Relaxed structures from a DFT study of Ru (P63/mmc); in uniaxial strain normal to (0001)

They can include metastable forms, forms that only their symmetry keeps from distorting, and reference structures, such as a clean host or a free molecule. Many lattices were held, and may come from another functional.

The crystal (Ru), relaxed in r2SCAN with its uniaxial tensile strain held at 1.2% and no other strain:
{"group": "P6_3/mmc", "cell": {"a": 2.704, "c": 4.311}, "sites": [["Ru", "2c", "1/3", "2/3", 0.25]]}

The crystal (Ru), relaxed in r2SCAN with its uniaxial tensile strain held at 3% and no other strain:
{"group": "P6_3/mmc", "cell": {"a": 2.704, "c": 4.388}, "sites": [["Ru", "2c", "1/3", "2/3", 0.25]]}

The crystal (Ru), relaxed in r2SCAN with its uniaxial tensile strain held at 6% and no other strain:
{"group": "P6_3/mmc", "cell": {"a": 2.704, "c": 4.516}, "sites": [["Ru", "2c", "1/3", "2/3", 0.25]]}

The crystal (Ru), relaxed in r2SCAN with its uniaxial tensile strain held at 9% and no other strain:
{"group": "P6_3/mmc", "cell": {"a": 2.704, "c": 4.644}, "sites": [["Ru", "2c", "1/3", "2/3", 0.25]]}

The crystal (Ru), relaxed in r2SCAN with its uniaxial tensile strain held at 12% and no other strain:
{"group": "P6_3/mmc", "cell": {"a": 2.704, "c": 4.772}, "sites": [["Ru", "2c", "1/3", "2/3", 0.25]]}

The crystal (Ru), relaxed in r2SCAN with its uniaxial tensile strain held at 15% and no other strain:
{"group": "P6_3/mmc", "cell": {"a": 2.704, "c": 4.899}, "sites": [["Ru", "2c", "1/3", "2/3", 0.25]]}

The crystal (Ru), relaxed in r2SCAN with its uniaxial tensile strain held at 18% and no other strain:
{"group": "P6_3/mmc", "cell": {"a": 2.704, "c": 5.027}, "sites": [["Ru", "2c", "1/3", "2/3", 0.25]]}

The crystal (Ru), relaxed in r2SCAN with its uniaxial tensile strain held at 21% and no other strain:
{"group": "P6_3/mmc", "cell": {"a": 2.704, "c": 5.155}, "sites": [["Ru", "2c", "1/3", "2/3", 0.25]]}

The crystal (Ru), relaxed in r2SCAN with its uniaxial tensile strain held at 24% and no other strain:
{"group": "P6_3/mmc", "cell": {"a": 2.704, "c": 5.283}, "sites": [["Ru", "2c", "1/3", "2/3", 0.25]]}

The crystal (Ru), relaxed in PBEsol with its uniaxial tensile strain held at 1.2% and no other strain:
{"group": "P6_3/mmc", "cell": {"a": 2.692, "c": 4.298}, "sites": [["Ru", "2c", "1/3", "2/3", 0.25]]}

The crystal (Ru), relaxed in PBEsol with its uniaxial tensile strain held at 3% and no other strain:
{"group": "P6_3/mmc", "cell": {"a": 2.692, "c": 4.375}, "sites": [["Ru", "2c", "1/3", "2/3", 0.25]]}

The crystal (Ru), relaxed in PBEsol with its uniaxial tensile strain held at 6% and no other strain:
{"group": "P6_3/mmc", "cell": {"a": 2.692, "c": 4.502}, "sites": [["Ru", "2c", "1/3", "2/3", 0.25]]}

The crystal (Ru), relaxed in PBEsol with its uniaxial tensile strain held at 9% and no other strain:
{"group": "P6_3/mmc", "cell": {"a": 2.692, "c": 4.629}, "sites": [["Ru", "2c", "1/3", "2/3", 0.25]]}

The crystal (Ru), relaxed in PBEsol with its uniaxial tensile strain held at 12% and no other strain:
{"group": "P6_3/mmc", "cell": {"a": 2.692, "c": 4.757}, "sites": [["Ru", "2c", "1/3", "2/3", 0.25]]}

The crystal (Ru), relaxed in PBEsol with its uniaxial tensile strain held at 15% and no other strain:
{"group": "P6_3/mmc", "cell": {"a": 2.692, "c": 4.884}, "sites": [["Ru", "2c", "1/3", "2/3", 0.25]]}

The crystal (Ru), relaxed in PBEsol with its uniaxial tensile strain held at 18% and no other strain:
{"group": "P6_3/mmc", "cell": {"a": 2.692, "c": 5.012}, "sites": [["Ru", "2c", "1/3", "2/3", 0.25]]}

The crystal (Ru), relaxed in PBEsol with its uniaxial tensile strain held at 21% and no other strain:
{"group": "P6_3/mmc", "cell": {"a": 2.692, "c": 5.139}, "sites": [["Ru", "2c", "1/3", "2/3", 0.25]]}

The crystal (Ru), relaxed in PBEsol with its uniaxial tensile strain held at 24% and no other strain:
{"group": "P6_3/mmc", "cell": {"a": 2.692, "c": 5.266}, "sites": [["Ru", "2c", "1/3", "2/3", 0.25]]}

The crystal (Ru), relaxed in RPBE with its uniaxial tensile strain held at 1.2% and no other strain:
{"group": "P6_3/mmc", "cell": {"a": 2.735, "c": 4.363}, "sites": [["Ru", "2c", "1/3", "2/3", 0.25]]}

The crystal (Ru), relaxed in RPBE with its uniaxial tensile strain held at 3% and no other strain:
{"group": "P6_3/mmc", "cell": {"a": 2.735, "c": 4.441}, "sites": [["Ru", "2c", "1/3", "2/3", 0.25]]}

The crystal (Ru), relaxed in RPBE with its uniaxial tensile strain held at 6% and no other strain:
{"group": "P6_3/mmc", "cell": {"a": 2.735, "c": 4.57}, "sites": [["Ru", "2c", "1/3", "2/3", 0.25]]}

The crystal (Ru), relaxed in RPBE with its uniaxial tensile strain held at 9% and no other strain:
{"group": "P6_3/mmc", "cell": {"a": 2.735, "c": 4.699}, "sites": [["Ru", "2c", "1/3", "2/3", 0.25]]}

The crystal (Ru), relaxed in RPBE with its uniaxial tensile strain held at 12% and no other strain:
{"group": "P6_3/mmc", "cell": {"a": 2.735, "c": 4.829}, "sites": [["Ru", "2c", "1/3", "2/3", 0.25]]}

The crystal (Ru), relaxed in RPBE with its uniaxial tensile strain held at 15% and no other strain:
{"group": "P6_3/mmc", "cell": {"a": 2.735, "c": 4.958}, "sites": [["Ru", "2c", "1/3", "2/3", 0.25]]}

The crystal (Ru), relaxed in RPBE with its uniaxial tensile strain held at 18% and no other strain:
{"group": "P6_3/mmc", "cell": {"a": 2.735, "c": 5.087}, "sites": [["Ru", "2c", "1/3", "2/3", 0.25]]}

The crystal (Ru), relaxed in RPBE with its uniaxial tensile strain held at 21% and no other strain:
{"group": "P6_3/mmc", "cell": {"a": 2.735, "c": 5.217}, "sites": [["Ru", "2c", "1/3", "2/3", 0.25]]}

The crystal (Ru), relaxed in RPBE with its uniaxial tensile strain held at 24% and no other strain:
{"group": "P6_3/mmc", "cell": {"a": 2.735, "c": 5.346}, "sites": [["Ru", "2c", "1/3", "2/3", 0.25]]}
